Relaxed structures: F-43m NiMnSb(111) on Fm-3m Al(111)

4 cells of NiMnSb(111) on 9 of Al(111), with [10-1] along [10-1]; the film is strained by +1.7% and +1.7% in the plane and −1.9% along its normal. The learned potential PET-MAD placed the film on the substrate, for up to three pairs of terminations. DFT then relaxed up to 6 Å on each side of the interface, with the rest of the substrate held and the rest of the film rigid, and the same atoms of each slab alone.

The interface (54 Al, 16 Mn, 16 Ni and 16 Sb atoms), relaxed in r2SCAN+rVV10:
102
Lattice="8.4381 0 0 -4.219 7.3076 0 0 0 38.4" pbc="T T F"
Al 1.405 0.803 6.532
Al 4.217 0.803 6.532
Al 7.03 0.803 6.532
Al -0.002 3.239 6.532
Al 2.811 3.239 6.532
Al 5.624 3.239 6.532
Al -1.408 5.675 6.532
Al 1.405 5.675 6.532
Al 4.217 5.675 6.532
Al 0.002 1.62 8.85
Al 2.814 1.62 8.85
Al 5.627 1.62 8.85
Al -1.405 4.056 8.85
Al 1.408 4.056 8.85
Al 4.221 4.056 8.85
Al -2.811 6.492 8.85
Al 0.002 6.492 8.85
Al 2.814 6.492 8.85
Al 0 0 11.146
Al 2.813 0 11.146
Al 5.625 0 11.146
Al -1.406 2.436 11.146
Al 1.406 2.436 11.146
Al 4.219 2.436 11.146
Al -2.813 4.872 11.146
Al 0 4.872 11.146
Al 2.813 4.872 11.146
Al 1.406 0.812 13.443
Al 4.219 0.812 13.443
Al 7.032 0.812 13.443
Al 0 3.248 13.443
Al 2.813 3.248 13.443
Al 5.625 3.248 13.443
Al -1.406 5.684 13.443
Al 1.406 5.684 13.443
Al 4.219 5.684 13.443
Al 2.845 1.605 15.621
Al 0 1.576 15.755
Al 5.701 1.571 15.752
Al 1.449 4.084 15.757
Al 4.243 4.083 15.764
Al -2.821 6.464 15.764
Al 0.084 6.458 15.753
Al -1.367 4.038 15.923
Al 2.851 6.474 15.977
Al 2.867 0.002 17.828
Al 1.477 2.394 17.833
Al 4.244 2.387 17.827
Al -2.746 4.831 18.317
Al 5.551 0.041 18.449
Al -1.372 2.44 18.351
Al 0.012 4.838 18.353
Al 0.177 0.034 18.482
Al 2.87 4.7 18.48
Mn 0.739 2.816 20.222
Mn 4.896 2.844 20.224
Mn -1.426 6.512 20.224
Mn 2.819 6.488 20.415
Ni -1.39 4.047 20.497
Ni 0.702 0.397 20.943
Ni 4.928 0.399 20.909
Ni 2.816 4.059 20.941
Sb 2.822 1.615 21.737
Sb 7.034 1.649 21.746
Sb 0.679 5.257 21.746
Sb 4.958 5.253 21.756
Mn -1.401 4.053 23.432
Mn 0.711 0.403 23.496
Mn 4.923 0.401 23.482
Mn 2.816 4.048 23.495
Ni 2.82 1.616 24.285
Ni 7.035 1.631 24.282
Ni 0.695 5.265 24.282
Ni 4.939 5.264 24.287
Sb 0.707 2.836 25.125
Sb 4.926 2.836 25.125
Sb -1.403 6.49 25.125
Sb 2.816 6.49 25.125
Mn 2.816 1.618 26.787
Mn 7.035 1.618 26.787
Mn 0.707 5.272 26.787
Mn 4.926 5.272 26.787
Ni 0.707 2.836 27.618
Ni 4.926 2.836 27.618
Ni -1.403 6.49 27.618
Ni 2.816 6.49 27.618
Sb 0.707 0.4 28.448
Sb 4.926 0.4 28.448
Sb -1.403 4.054 28.448
Sb 2.816 4.054 28.448
Mn 0.707 2.836 30.11
Mn 4.926 2.836 30.11
Mn -1.403 6.49 30.11
Mn 2.816 6.49 30.11
Ni 0.707 0.4 30.941
Ni 4.926 0.4 30.941
Ni -1.403 4.054 30.941
Ni 2.816 4.054 30.941
Sb 2.816 1.618 31.772
Sb 7.035 1.618 31.772
Sb 0.707 5.272 31.772
Sb 4.926 5.272 31.772

The strained slab of F-43m NiMnSb(111) alone (16 Mn, 16 Ni and 16 Sb atoms), relaxed in r2SCAN+rVV10:
48
Lattice="8.4381 0 0 -4.219 7.3076 0 0 0 25.6" pbc="T T F"
Mn 0.692 2.845 7.123
Mn 4.911 2.845 7.123
Mn -1.417 6.498 7.123
Mn 2.802 6.498 7.123
Ni 0.693 0.409 7.852
Ni 4.912 0.409 7.852
Ni -1.417 4.062 7.852
Ni 2.802 4.062 7.852
Sb 2.8 1.628 8.536
Sb 7.019 1.628 8.536
Sb 0.69 5.282 8.536
Sb 4.909 5.282 8.536
Mn 0.694 0.408 10.348
Mn 4.913 0.408 10.348
Mn -1.415 4.062 10.348
Mn 2.804 4.062 10.348
Ni 2.807 1.624 11.108
Ni 7.026 1.624 11.108
Ni 0.698 5.278 11.108
Ni 4.917 5.278 11.108
Sb 0.697 2.842 11.969
Sb 4.916 2.842 11.969
Sb -1.412 6.496 11.969
Sb 2.807 6.496 11.969
Mn 2.807 1.624 13.631
Mn 7.026 1.624 13.631
Mn 0.697 5.278 13.631
Mn 4.916 5.278 13.631
Ni 0.697 2.842 14.462
Ni 4.916 2.842 14.462
Ni -1.412 6.496 14.462
Ni 2.807 6.496 14.462
Sb 0.697 0.406 15.293
Sb 4.916 0.406 15.293
Sb -1.412 4.06 15.293
Sb 2.807 4.06 15.293
Mn 0.697 2.842 16.954
Mn 4.916 2.842 16.954
Mn -1.412 6.496 16.954
Mn 2.807 6.496 16.954
Ni 0.697 0.406 17.785
Ni 4.916 0.406 17.785
Ni -1.412 4.06 17.785
Ni 2.807 4.06 17.785
Sb 2.807 1.624 18.616
Sb 7.026 1.624 18.616
Sb 0.697 5.278 18.616
Sb 4.916 5.278 18.616
